Relaxed crystal structures

LiIn2AsSe2 (I-4m2), relaxed in r2SCAN:
{"group": "I-4m2", "cell": {"a": 4.239, "c": 18.04}, "sites": [["Li", "2a", 0, 0, 0], ["In", "4e", 0, 0, 0.3356], ["As", "2d", 0, 0.5, 0.75], ["Se", "4f", 0, 0.5, 0.0786]]}

Ca2In2Te3 (R-3m), relaxed in r2SCAN:
{"group": "R-3m", "cell": {"a": 4.546, "c": 38.183}, "sites": [["Te", "3a", 0, 0, 0], ["Ca", "6c", 0, 0, 0.2855], ["Te", "6c", 0, 0, 0.4296], ["In", "6c", 0, 0, 0.1422]]}

Ca4In2Te5 (R-3m), relaxed in r2SCAN:
{"group": "R-3m", "cell": {"a": 4.535, "c": 60.207}, "sites": [["Te", "3a", 0, 0, 0], ["Ca", "6c", 0, 0, 0.3638], ["Te", "6c", 0, 0, 0.2725], ["Ca", "6c", 0, 0, 0.0913], ["Te", "6c", 0, 0, 0.4553], ["In", "6c", 0, 0, 0.1822]]}

Sr5In2Se6 (R-3m), relaxed in r2SCAN:
{"group": "R-3m", "cell": {"a": 4.427, "c": 69.766}, "sites": [["Sr", "3a", 0, 0, 0], ["Se", "6c", 0, 0, 0.3073], ["Sr", "6c", 0, 0, 0.3853], ["Se", "6c", 0, 0, 0.078], ["Sr", "6c", 0, 0, 0.2293], ["Se", "6c", 0, 0, 0.4633], ["In", "6c", 0, 0, 0.1528]]}

Sr4In2S5 (R-3m), relaxed in r2SCAN:
{"group": "R-3m", "cell": {"a": 4.259, "c": 57.569}, "sites": [["S", "3a", 0, 0, 0], ["Sr", "6c", 0, 0, 0.3637], ["S", "6c", 0, 0, 0.2726], ["Sr", "6c", 0, 0, 0.0911], ["S", "6c", 0, 0, 0.4545], ["In", "6c", 0, 0, 0.185]]}

Ba3In2Te4 (P-3m1), relaxed in r2SCAN:
{"group": "P-3m1", "cell": {"a": 4.889, "c": 17.472}, "sites": [["Ba", "1a", 0, 0, 0], ["Te", "2d", "1/3", "2/3", 0.1191], ["Ba", "2d", "1/3", "2/3", 0.7618], ["Te", "2c", 0, 0, 0.3572], ["In", "2d", "1/3", "2/3", 0.4498]]}

Ba5In2Se6 (R-3m), relaxed in r2SCAN:
{"group": "R-3m", "cell": {"a": 4.641, "c": 72.886}, "sites": [["Ba", "3a", 0, 0, 0], ["Se", "6c", 0, 0, 0.3067], ["Ba", "6c", 0, 0, 0.3866], ["Se", "6c", 0, 0, 0.0799], ["Ba", "6c", 0, 0, 0.2268], ["Se", "6c", 0, 0, 0.4661], ["In", "6c", 0, 0, 0.1537]]}

Ba3Sr2In2Se6 (R-3m), relaxed in r2SCAN:
{"group": "R-3m", "cell": {"a": 4.555, "c": 71.667}, "sites": [["Ba", "3a", 0, 0, 0], ["Se", "6c", 0, 0, 0.3058], ["Ba", "6c", 0, 0, 0.3884], ["Se", "6c", 0, 0, 0.0826], ["Sr", "6c", 0, 0, 0.2261], ["Se", "6c", 0, 0, 0.4652], ["In", "6c", 0, 0, 0.1536]]}

Ba3Sr2In2Se6 (R-3m), relaxed in HSEsol:
{"group": "R-3m", "cell": {"a": 4.498, "c": 70.787}, "sites": [["Ba", "3a", 0, 0, 0], ["Se", "6c", 0, 0, 0.3058], ["Ba", "6c", 0, 0, 0.3884], ["Se", "6c", 0, 0, 0.0825], ["Sr", "6c", 0, 0, 0.226], ["Se", "6c", 0, 0, 0.4654], ["In", "6c", 0, 0, 0.1536]]}

Ba4In2Se5 (R-3m), relaxed in r2SCAN:
{"group": "R-3m", "cell": {"a": 4.629, "c": 61.399}, "sites": [["Se", "3a", 0, 0, 0], ["Ba", "6c", 0, 0, 0.365], ["Se", "6c", 0, 0, 0.27], ["Ba", "6c", 0, 0, 0.0951], ["Se", "6c", 0, 0, 0.4597], ["In", "6c", 0, 0, 0.1822]]}

Ba3Sr2In2Se6 (R-3m), relaxed in r2SCAN:
{"group": "R-3m", "cell": {"a": 4.526, "c": 74.773}, "sites": [["Ba", "3a", 0, 0, 0], ["Se", "6c", 0, 0, 0.3599], ["Sr", "6c", 0, 0, 0.283], ["Se", "6c", 0, 0, 0.0741], ["Ba", "6c", 0, 0, 0.434], ["Se", "6c", 0, 0, 0.2064], ["In", "6c", 0, 0, 0.1488]]}
